Computed properties of Nb3W2Mo3 (Immm)

The starting structure is a guess, made by putting other elements into another crystal's structure, and relaxing or resizing it with learned potentials.

Method
The geometry is from r2SCAN (our DFT code, 500 eV cutoff) under symmetry constraints. Values from PBEsol (our DFT code) and the machine-learned potential PET-OMat-S follow a separate relaxation.

Computing times, on virtual CPUs of a shared AMD EPYC server
Method | k-points | One run
r2SCAN (our DFT code) | 12×12×12 | 88 s on 2 CPUs
r2SCAN (VASP) | 12×12×12 | not given
PBEsol (our DFT code) | 12×12×12 | 1.7 min on 1 CPU
HLE17 (VASP) | 12×12×12 | not given
HSE06 (our DFT code) | 10×10×10 | 43 s on 16 CPUs
PET-OMat-S | n/a | under 1 s on 1 CPU
One run is the wall time to compute the 8-atom cell from scratch, at fixed geometry with those k-points, plus any analysis of its bands, orbitals and charges, which differs between methods.

The density of states is a broadened average over interpolated bands, and can be 20% or more from the value at the Fermi level itself. The k-mesh alone can make changes of about 3% in the density of states, so its trend here is hardly resolved.

Structure
data_Nb3W2Mo3
_symmetry_space_group_name_H-M 'Immm'
_symmetry_Int_Tables_number 71
_cell_length_a 3.202
_cell_length_b 4.515
_cell_length_c 18.239
_cell_angle_alpha 90
_cell_angle_beta 90
_cell_angle_gamma 90
loop_
_atom_site_label
_atom_site_fract_x
_atom_site_fract_y
_atom_site_fract_z
Nb1 0 0 0
Nb2 0 0.5 0.1247
Mo1 0 0 0.5
Mo2 0.5 0 0.1282
W1 0 0 0.2476

Properties
Formation energy (eV/atom): r2SCAN gives −0.119, PBEsol gives −0.115, PET-OMat-S gives −0.091
Volume per atom (Å³): r2SCAN gives 16.48, PBEsol gives 16.14, PET-OMat-S gives 16.73
Bulk modulus (GPa): PBEsol gives 253, PET-OMat-S gives 232
Density of states at E_F (states/eV per atom): r2SCAN gives 0.44, PBEsol gives 0.46
Shear modulus (GPa): PBEsol gives 112, PET-OMat-S gives 84

It has no band gap in r2SCAN, and the states at the Fermi level are mainly Mo d and Nb d. It has none in HSE06 either.

Stability
At 0 K, PBEsol finds no imaginary vibration at the zone centre.